Monoclinic Mg4Ag2Au4InHg from first principles

Mg4Ag2Au4InHg was built from Mg2Ag3In (P-3m1; itself a constructed crystal) by making a 1 + 1 superlattice of In and Hg (10-10) planes ({211} on the underlying cubic axes), then replacing 66.7% of the Ag by Au in an ordered pattern.

We optimised the atoms and lattice with plane-wave r2SCAN in our DFT code, keeping the symmetry. For comparison we relaxed it with PBEsol (our DFT code), the machine-learned potential PET-MAD-S 1.6 and GAM (VASP).

Computing times, on virtual CPUs of a shared Intel Xeon server
Method | k-points | One run
r2SCAN (our DFT code) | 7×6×4 | 2.4 min on 2 CPUs
PBEsol (our DFT code) | 7×6×4 | 2.8 min on 1 CPU
GAM (VASP) | 7×6×4 | not given
r2SCAN+SOC (our DFT code) | 7×6×4 | 2.9 min on 4 CPUs
HSE06 (our DFT code) | 7×6×4 | 3.2 min on 8 CPUs
PET-MAD-S 1.6 | n/a | under 1 s on 1 CPU
One run is the wall time to compute the 12-atom cell from scratch, at fixed geometry with those k-points, plus any analysis of its bands, orbitals and charges, which differs between methods.

r2SCAN: This metal's shear constants change too much with the k-mesh or smearing to give. GAM is a nonseparable gradient functional of the Minnesota family, made for molecules, including those with transition metals. The density of states is a broadened average over interpolated bands, and can be 20% or more from the value at the Fermi level itself.

Method | Formation energy (eV/atom) | Volume per atom (Å³) | Bulk modulus (GPa) | Density of states within 0.4 eV of E_F (states/eV per atom)
r2SCAN | −0.382 | 18.30 | 88 | 0.24
PBEsol | −0.392 | 17.93 | 92 | 0.25
PET-MAD-S 1.6 | −0.384 | 18.39 | 80 | n/a
GAM | −0.191 | 19.69 | n/a | 0.27

It has no band gap in r2SCAN. It has none in HSE06 either.

At 0 K, PBEsol finds no imaginary vibration at the zone centre. Its r2SCAN energy of mixing from Mg4Ag6InHg and Mg4Au6InHg in the P2/m structure is −41 meV/atom.

The crystal is monoclinic (P2/m). Its primitive cell in extended XYZ format, in Å:
12
Lattice="4.6826 0 0 0 5.7824 -0.0249 0 -0.0348 8.1121" pbc="T T T"
Mg 2.341 4.551 1.311
Mg 0 4.635 5.421
Mg 0 1.113 2.667
Mg 2.341 1.196 6.777
Ag 0 0 0
Ag 2.341 -0.017 4.056
Au 2.341 1.558 1.381
Au 0 1.62 5.354
Au 0 4.127 2.734
Au 2.341 4.189 6.706
Hg 0 2.891 -0.012
In 2.341 2.874 4.044